Relaxed surfaces of Te5Ge2Sb2 (P-3m1)

Miller indices refer to the conventional cell with roughly a = 4.2 Å, c = 17.0 Å. A slab's termination, or an adsorbate's site, needn't be the most stable one. Unless it was free, the lattice is the bulk crystal's, which may come from another functional.

A (0001) slab (2 Ge, 2 Sb and 5 Te atoms), relaxed in r2SCAN+rVV10:
9
Lattice="4.2441 0 0 -2.1221 3.6755 0 0 0 28.4931" pbc="T T F"
Te 0 2.45 7.147
Sb 0 0 8.839
Te 2.122 1.225 10.871
Ge 0 2.45 12.528
Te 0 0 14.247
Ge 2.122 1.225 15.965
Te 0 2.45 17.622
Sb 0 0 19.654
Te 2.122 1.225 21.346

A (21-32) slab (16 Ge, 16 Sb and 40 Te atoms), relaxed in r2SCAN+rVV10:
72
Lattice="11.2289 0 0 -3.2082 17.5066 0 0 0 25.2831" pbc="T T F"
Te 0.642 6.716 7.119
Te 5.659 2.883 7.448
Sb 2.886 5.043 7.464
Ge 7.803 1.217 7.923
Te 7.248 16.887 7.869
Te 0.81 13.408 8.158
Ge -1.631 15.115 8.336
Te 7.928 6.545 8.448
Te 1.629 2.794 8.624
Te 5.807 9.59 8.588
Sb 3.521 11.243 8.596
Sb 10.285 5.057 8.734
Ge 4.006 1.291 8.973
Te 3.234 16.666 9.166
Ge 5.716 15.194 9.433
Te 8.048 13.18 9.492
Sb -0.668 11.429 9.729
Te 3.946 6.257 9.836
Sb 6.41 4.53 9.858
Te 1.729 9.419 9.868
Ge 11.113 0.448 10.248
Te 8.788 2.418 10.215
Ge 1.511 14.504 10.538
Te -0.808 16.408 10.625
Te 4.048 12.835 10.907
Sb 6.516 10.586 11.145
Te -0.051 6.067 11.307
Te 8.954 9.058 11.334
Sb 2.346 4.315 11.442
Ge 7.057 0.534 11.516
Te 4.742 2.178 11.496
Ge -2.487 14.452 11.928
Te 6.408 16.196 11.915
Te 0.009 12.617 12.229
Sb 2.556 10.589 12.415
Te 7.156 5.839 12.561
Te 4.875 8.801 12.722
Sb 9.475 4.051 12.868
Te 0.794 2.023 13.054
Ge 3.289 0.188 13.355
Te 2.415 15.951 13.368
Sb -1.544 10.325 13.841
Te 7.289 12.462 13.788
Ge 4.974 14.106 13.767
Te 3.077 5.582 13.949
Te 0.853 8.573 13.976
Sb 5.515 4.054 14.138
Te 7.983 1.806 14.376
Ge 10.52 0.136 14.745
Te -1.598 15.739 14.658
Ge 0.918 14.193 15.035
Te 3.243 12.222 15.068
Te -0.927 5.222 15.415
Te 8.085 8.383 15.447
Sb 5.621 10.111 15.425
Sb 1.47 3.211 15.554
Te 3.983 1.46 15.791
Ge 3.106 16.953 15.85
Te 5.589 15.481 16.117
Ge 8.025 13.35 16.31
Sb 1.746 9.583 16.549
Sb 8.51 3.397 16.687
Te 6.224 5.05 16.695
Te -0.827 11.847 16.659
Te 4.103 8.096 16.835
Ge -0.775 17.032 16.947
Te -0.008 1.232 17.126
Ge 4.228 13.423 17.36
Te 1.575 15.26 17.414
Sb 9.145 9.597 17.819
Te 6.372 11.757 17.835
Te 0.16 7.925 18.164

A (10-13) slab (16 Ge, 16 Sb and 40 Te atoms), relaxed in r2SCAN+rVV10 with the first 18 atoms held:
72
Lattice="8.4882 0 0 2.1221 20.5023 0 0 0 26.6747" pbc="T T F"
Te 2.122 2.697 13.141
Te 6.366 2.697 13.141
Te 4.244 18.739 13.202
Te 8.488 18.739 13.202
Sb 4.244 0.598 13.255
Sb 8.488 0.598 13.255
Ge 2.122 16.673 13.337
Ge 6.366 16.673 13.337
Te 4.244 14.572 13.45
Te 8.488 14.572 13.45
Sb 2.122 8.044 13.645
Sb 6.366 8.044 13.645
Ge 2.122 12.471 13.563
Ge 6.366 12.471 13.563
Te 4.244 10.405 13.699
Te 8.488 10.405 13.699
Te 4.244 5.945 13.76
Te 8.488 5.945 13.76
Te 4.199 18.598 7.334
Te 8.534 18.598 7.334
Ge 2.122 20.395 7.357
Te 4.25 14.366 7.47
Te 8.481 14.366 7.47
Te 4.263 9.86 7.585
Te 8.469 9.86 7.584
Sb 2.122 11.871 7.616
Sb 6.366 12.178 7.641
Ge 6.366 16.193 7.631
Ge 2.123 16.741 7.602
Te 4.242 4.785 9.978
Te 8.49 4.786 9.969
Te 8.488 0.242 10.095
Te 4.245 0.27 10.138
Ge 4.325 18.879 10.141
Ge 8.407 18.879 10.14
Sb 2.12 2.885 10.252
Sb 6.368 2.889 10.252
Ge 4.201 14.528 10.332
Ge 8.531 14.527 10.333
Te 2.122 12.301 10.421
Te 2.122 16.523 10.38
Te 6.366 16.556 10.366
Sb 4.267 9.855 10.456
Sb 8.466 9.855 10.456
Te 6.366 12.314 10.484
Te 2.122 7.824 10.623
Te 6.366 7.794 10.611
Te 8.488 0.757 16.192
Te 4.245 0.755 16.294
Te 6.366 16.792 16.34
Sb 4.283 19.162 16.294
Sb 8.449 19.161 16.293
Te 2.122 12.597 16.37
Te 6.366 12.582 16.415
Te 2.122 16.775 16.38
Ge 4.252 10.181 16.453
Ge 8.481 10.181 16.452
Ge 4.191 14.508 16.463
Ge 8.541 14.508 16.463
Sb 4.24 5.728 16.63
Sb 8.493 5.725 16.627
Te 2.122 8.373 16.722
Te 6.367 8.363 16.713
Te 2.124 3.82 16.873
Te 6.364 3.828 16.875
Ge 6.366 12.876 19.203
Sb 6.367 16.821 19.208
Sb 2.123 17.283 19.214
Te 4.285 14.598 19.308
Te 8.448 14.598 19.308
Te 4.267 19.157 19.254
Te 8.466 19.156 19.253

A (21-32) slab (32 Ge, 32 Sb and 80 Te atoms), relaxed in r2SCAN+rVV10:
144
Lattice="17.7981 0 0 4.0482 22.0898 0 0 0 25.2528" pbc="T T F"
Te 0.14 0.016 7.257
Te 15.65 7.006 7.525
Te 17.63 17.865 7.467
Ge 19.974 20.251 7.574
Ge 17.533 8.914 7.693
Te 7.521 1.247 7.837
Te 9.561 12.262 7.85
Te 10.875 2.728 7.871
Sb 12.888 4.613 7.85
Te 12.929 13.735 7.926
Sb 15.039 15.67 7.871
Te 4.789 8.122 8.101
Sb 7.447 10.426 8.112
Te 6.906 19.129 8.072
Sb 9.463 21.473 8.143
Te 18.301 3.951 8.528
Ge 2.805 6.282 8.546
Te 20.354 15.044 8.556
Ge 4.886 17.359 8.565
Ge 16.511 1.776 8.77
Te 18.161 21.909 8.777
Te 16.075 10.864 8.946
Ge 18.283 13.133 8.909
Te 8.027 5.161 9.036
Sb 16.063 19.689 8.954
Sb 13.813 8.713 9.131
Te 10.097 16.194 9.102
Te 13.57 17.727 9.148
Te 11.499 6.746 9.152
Te 3.472 1.042 9.345
Te 5.447 12.062 9.304
Sb 6.165 3.111 9.426
Sb 8.178 14.16 9.421
Ge 5.536 21.09 9.462
Ge 3.509 9.983 9.666
Ge 18.782 16.971 9.776
Ge 16.685 5.769 9.887
Te 20.93 19.002 9.914
Te 18.837 7.903 9.956
Te 14.406 3.837 10.183
Te 16.499 14.829 10.21
Sb 6.345 7.004 10.44
Te 8.417 9.098 10.445
Sb 11.782 1.81 10.471
Sb 13.754 12.846 10.46
Sb 8.43 18.065 10.462
Te 10.497 20.164 10.458
Te 13.852 21.83 10.608
Te 11.843 10.727 10.701
Te 3.764 5.074 10.839
Ge 1.601 3.189 10.889
Ge 3.702 14.316 10.911
Te 5.838 16.149 10.867
Te 19.258 12.075 11.222
Te 17.3 0.904 11.268
Ge 19.044 21.183 11.34
Ge 17.079 10.162 11.419
Te 14.936 7.849 11.594
Te 16.963 18.913 11.55
Sb 12.481 5.711 11.767
Sb 14.382 16.812 11.802
Te 7.035 2.036 12.042
Te 10.32 3.754 12.021
Te 8.973 13.09 11.983
Te 4.301 9.02 12.15
Sb 6.695 11.076 12.112
Te 12.32 14.788 12.1
Sb 4.759 0.044 12.242
Te 6.384 20.061 12.299
Ge 1.921 6.865 12.444
Ge 4.265 18.228 12.543
Te 17.754 4.874 12.593
Ge 15.557 2.602 12.71
Te 19.866 15.956 12.66
Ge 17.901 13.965 12.809
Te 13.438 0.769 12.954
Sb 15.064 20.786 13.01
Sb 13.127 9.754 13.141
Te 15.521 11.81 13.103
Te 7.502 6.042 13.152
Te 9.502 17.076 13.232
Te 12.787 18.794 13.21
Te 10.849 7.74 13.27
Sb 5.44 4.018 13.451
Sb 7.342 15.119 13.486
Te 2.86 1.917 13.703
Te 4.886 12.981 13.659
Ge 2.744 10.667 13.834
Ge 4.826 21.737 13.913
Te 18.363 8.755 14.031
Te 20.32 19.926 13.984
Ge 16.12 6.514 14.342
Te 13.984 4.681 14.386
Te 16.058 15.756 14.414
Ge 18.221 17.641 14.364
Te 7.979 10.103 14.552
Te 10.019 21.09 14.645
Te 9.326 0.666 14.795
Sb 11.392 2.765 14.79
Sb 6.068 7.983 14.792
Te 11.405 11.731 14.808
Sb 13.478 13.826 14.813
Sb 8.04 19.02 14.782
Te 3.324 6.001 15.042
Te 5.416 16.993 15.07
Te 16.69 1.828 15.339
Te 18.784 12.927 15.297
Ge 3.137 15.061 15.365
Ge 1.04 3.859 15.477
Ge 16.313 10.847 15.587
Sb 11.644 6.67 15.832
Sb 13.657 17.719 15.826
Ge 18.335 21.83 15.791
Te 14.375 8.768 15.949
Te 16.35 19.788 15.908
Te 6.252 3.103 16.105
Sb 6.009 12.117 16.121
Te 8.323 14.084 16.101
Te 9.725 4.636 16.151
Te 11.795 15.669 16.217
Sb 3.759 1.141 16.299
Ge 1.539 7.697 16.344
Te 3.747 9.965 16.307
Ge 21.109 19.054 16.482
Te 5.71 21.011 16.476
Ge 14.937 3.471 16.688
Te 17.266 5.785 16.696
Ge 17.017 14.548 16.707
Te 19.32 16.878 16.724
Sb 12.376 10.404 17.141
Sb 14.408 21.447 17.109
Te 12.916 1.701 17.181
Te 15.034 12.708 17.152
Te 6.893 7.095 17.327
Sb 4.783 5.16 17.382
Te 10.262 8.568 17.403
Sb 6.935 16.217 17.403
Te 8.947 18.102 17.381
Te 12.301 19.583 17.416
Ge 2.29 11.916 17.559
Ge 17.647 0.579 17.679
Te 4.173 13.824 17.728
Te 2.192 2.964 17.786
Te 19.682 20.814 17.996

A (21-31) slab (32 Ge, 32 Sb and 80 Te atoms), relaxed in r2SCAN+rVV10:
144
Lattice="17.7981 0 0 -5.0602 21.8802 0 0 0 25.358" pbc="T T F"
Te 3.885 15.109 7.243
Te 0.144 0.082 7.254
Te 6.429 4.192 7.295
Sb 5.32 1.636 7.748
Sb 2.803 12.568 7.705
Te 10.597 16.347 7.71
Ge 11.796 19.459 7.689
Te 13.111 5.578 7.789
Ge 14.088 8.074 7.832
Te -1.174 20.349 7.816
Te 1.283 9.39 7.866
Sb 11.523 2.309 8.298
Sb 9.118 13.326 8.284
Ge 0.211 6.915 8.428
Te 8.004 10.698 8.43
Ge -2.301 17.917 8.41
Te 5.4 21.659 8.412
Te 5.477 7.961 8.538
Te 2.913 18.916 8.504
Te 16.817 3.863 8.557
Te 14.291 14.845 8.551
Ge 16.058 1.164 8.892
Sb 4.537 5.355 9.002
Ge 13.183 12.292 9.039
Sb 1.988 16.292 8.973
Te 9.569 20.288 9.044
Te 2.95 2.384 9.094
Te 0.399 13.274 9.069
Te 12.063 9.311 9.214
Sb 8.543 17.436 9.337
Ge -3.11 21.605 9.331
Ge -0.52 10.597 9.544
Sb 10.86 6.471 9.56
Te 7.031 14.623 9.727
Te 9.506 3.725 9.789
Ge 12.171 16.026 9.917
Te 13.346 18.743 9.927
Te 6.931 0.898 9.994
Te 15.846 7.724 9.984
Te 4.394 11.796 9.958
Ge 14.707 4.912 10.053
Sb 3.323 9.06 10.076
Sb 0.811 20.037 10.079
Te 13.401 2.242 10.491
Te 10.966 13.163 10.492
Te 1.724 6.24 10.624
Te -0.789 17.224 10.608
Ge 0.503 3.651 10.819
Ge -1.994 14.688 10.8
Sb 9.268 10.266 10.9
Sb 6.761 21.212 10.94
Te 5.809 18.524 11.177
Te 17.305 0.712 11.313
Te 8.379 7.559 11.257
Te 14.66 11.732 11.262
Te 3.397 15.663 11.411
Te 5.973 4.724 11.496
Ge 10.863 20.014 11.522
Ge 13.438 9.114 11.598
Sb 2.141 12.907 11.735
Te 9.879 17.103 11.832
Sb 4.734 2.001 11.868
Te 12.404 6.146 11.914
Te 0.763 10.071 11.953
Te -1.72 21.024 12.091
Sb 11.022 3.21 12.234
Sb 8.374 14.185 12.241
Ge -0.559 7.158 12.395
Ge -2.912 18.51 12.459
Te 9.815 0.551 12.61
Te 16.25 4.557 12.666
Te 4.94 8.619 12.704
Te 7.292 11.497 12.654
Te 13.78 15.56 12.692
Te 2.417 19.566 12.748
Ge 15.144 1.607 12.899
Ge 12.791 12.959 12.963
Sb 3.858 5.932 13.117
Sb 1.21 16.906 13.124
Te 8.891 20.973 13.267
Te 11.469 10.045 13.405
Te -0.173 13.971 13.444
Te 2.353 3.013 13.526
Sb 7.498 18.116 13.49
Sb 10.091 7.21 13.623
Ge 1.369 0.103 13.836
Ge -1.206 11.003 13.76
Te 8.835 4.454 13.947
Te 6.259 15.393 13.862
Te 12.725 19.405 14.045
Te 15.37 8.385 14.096
Te 3.853 12.558 14.101
Te 6.423 1.592 14.181
Sb 0.411 20.785 14.418
Sb 2.964 9.851 14.458
Ge 11.728 16.466 14.539
Ge 14.226 5.429 14.558
Te 13.021 2.892 14.75
Te 10.508 13.877 14.734
Te 1.266 6.954 14.865
Te -1.169 17.874 14.867
Sb 11.421 0.08 15.279
Sb 8.909 11.057 15.282
Ge -2.475 15.205 15.305
Te 16.684 1.374 15.431
Ge 0.061 4.091 15.441
Te 7.838 8.321 15.4
Te 14.184 12.393 15.374
Te 5.301 19.219 15.364
Te 5.201 5.494 15.631
Te 2.726 16.391 15.569
Ge 12.752 9.52 15.814
Sb 1.372 13.645 15.798
Sb 3.689 2.68 16.021
Ge 10.282 20.392 16.027
Te 0.169 10.806 16.144
Te 11.832 6.843 16.289
Ge -0.951 7.825 16.319
Te 9.282 17.733 16.264
Te -2.397 21.709 16.314
Sb 10.244 3.825 16.385
Sb 7.695 14.761 16.356
Ge -3.826 18.952 16.466
Te 15.739 5.271 16.807
Te 6.755 12.156 16.82
Te 13.214 16.254 16.801
Te 9.319 1.2 16.854
Ge 14.533 2.199 16.948
Te 4.228 9.419 16.928
Ge 12.021 13.202 16.93
Te 1.772 20.338 16.946
Sb 3.114 6.791 17.074
Sb 0.709 17.807 17.06
Te 10.949 10.727 17.492
Ge -1.856 12.043 17.526
Te 8.345 21.648 17.542
Te 1.635 3.769 17.648
Te -0.879 14.538 17.569
Sb 6.912 18.481 17.61
Ge 0.436 0.657 17.669
Sb 9.428 7.549 17.653
Te 8.346 5.007 18.115
Te 5.803 15.925 18.063
Te 12.088 20.035 18.104

A (21-31) slab (16 Ge, 16 Sb and 40 Te atoms), relaxed in r2SCAN+rVV10 with the first 30 atoms held:
72
Lattice="11.2289 0 0 4.0103 17.3405 0 0 0 26.5272" pbc="T T F"
Te 8.823 9.663 11.079
Te 6.416 16.784 11.186
Te 11.229 6.564 11.294
Ge 8.823 15.042 11.511
Sb 2.406 4.825 11.619
Te 11.229 13.342 11.839
Te 4.812 2.775 11.919
Sb 13.635 11.291 12.139
Ge 7.219 1.074 12.247
Te 4.812 9.552 12.463
Te 13.635 16.673 12.571
Te 7.219 6.453 12.679
Ge 4.812 14.93 12.896
Sb 9.625 4.714 13.004
Te 7.219 13.23 13.224
Te 0.802 2.663 13.304
Sb 9.625 11.18 13.523
Ge 3.208 0.963 13.631
Te 12.031 9.441 13.848
Te 9.625 16.561 13.956
Te 3.208 6.342 14.064
Ge 12.031 14.819 14.281
Sb 5.614 4.603 14.389
Te 3.208 13.119 14.608
Te 8.021 2.552 14.688
Sb 5.614 11.068 14.908
Ge 10.427 0.852 15.016
Te 8.021 9.329 15.233
Te 5.614 16.45 15.341
Te 10.427 6.23 15.448
Te 11.918 6.922 7.137
Sb 2.929 5.281 7.615
Te 5.697 3.136 7.8
Ge 7.827 1.5 8.407
Te 14.455 17.028 8.427
Te 7.946 6.85 8.463
Sb 10.306 5.368 8.833
Te 1.684 3.136 8.99
Ge 5.671 15.236 9.052
Te 8.052 13.66 9.171
Ge 4.115 1.657 9.464
Sb 10.586 11.437 9.684
Te 12.914 9.89 9.763
Te 3.983 6.701 9.877
Te 10.487 16.941 9.861
Sb 6.463 5.015 10.091
Ge 12.97 15.48 10.133
Te 4.062 13.52 10.438
Te 8.811 2.888 10.587
Ge 11.109 0.968 10.683
Sb 6.528 11.763 10.826
Sb 1.492 4.131 15.701
Ge 8.14 14.926 15.844
Te 10.438 13.006 15.94
Te 3.959 2.374 16.089
Ge 6.279 0.414 16.394
Sb 12.786 10.878 16.436
Te 4.038 9.193 16.65
Te 12.773 16.294 16.666
Sb 8.664 4.456 16.843
Te 6.336 6.004 16.764
Ge 3.905 14.236 17.063
Te 11.197 2.234 17.357
Ge 2.35 0.658 17.476
Te 6.336 12.758 17.537
Sb 8.944 10.525 17.694
Te 11.304 9.044 18.064
Ge 11.423 14.394 18.121
Te 8.805 16.206 18.1
Te 13.552 12.758 18.727
Sb 5.091 10.613 18.912
Te 7.332 8.972 19.39

A (11-22) slab (12 Ge, 12 Sb and 30 Te atoms), relaxed in r2SCAN+rVV10:
54
Lattice="7.351 0 0 0 17.7981 0 0 0 26.1957" pbc="T T F"
Te 1.424 14.065 7.125
Sb 7.169 5.317 7.498
Te 4.84 6.824 7.608
Ge 6.495 15.516 7.718
Te 3.672 17.383 7.995
Te 2.716 9.997 8.195
Sb 0.54 11.736 8.548
Ge 1.401 1.042 8.609
Te 6.085 2.975 8.711
Te 5.054 13.624 9.043
Sb 3.679 4.807 9.327
Ge 2.748 15.167 9.366
Te 1.135 6.448 9.78
Te 0.039 16.849 10.024
Te 6.201 9.3 10.317
Ge 4.837 0.454 10.371
Sb 3.832 10.866 10.669
Te 2.397 2.235 10.886
Te 1.242 12.96 11.098
Sb 7.318 4.147 11.303
Ge 6.06 14.507 11.593
Te 4.8 5.848 11.726
Te 3.695 16.291 12.083
Te 2.504 8.884 12.382
Ge 1.14 0.187 12.627
Sb 0.039 10.497 12.618
Te 6.116 1.761 12.946
Te 4.911 12.495 13.25
Sb 3.636 3.759 13.578
Ge 2.536 14.069 13.569
Te 1.171 5.372 13.813
Te 7.332 15.763 14.113
Te 6.227 8.408 14.47
Ge 4.966 17.547 14.603
Sb 3.709 10.109 14.892
Te 2.434 1.296 15.098
Te 1.278 12.021 15.31
Sb 7.195 3.39 15.527
Ge 6.189 13.802 15.825
Te 4.826 4.956 15.879
Te 3.636 15.205 16.172
Te 2.54 7.808 16.416
Ge 0.928 16.887 16.83
Sb 7.347 9.449 16.869
Te 5.972 0.632 17.153
Te 4.941 11.281 17.484
Sb 3.136 2.52 17.647
Ge 2.275 13.214 17.587
Te 0.959 4.259 18.001
Te 0.003 14.671 18.201
Ge 4.532 16.538 18.477
Te 6.186 7.432 18.587
Sb 3.858 8.939 18.697
Te 2.252 0.191 19.071
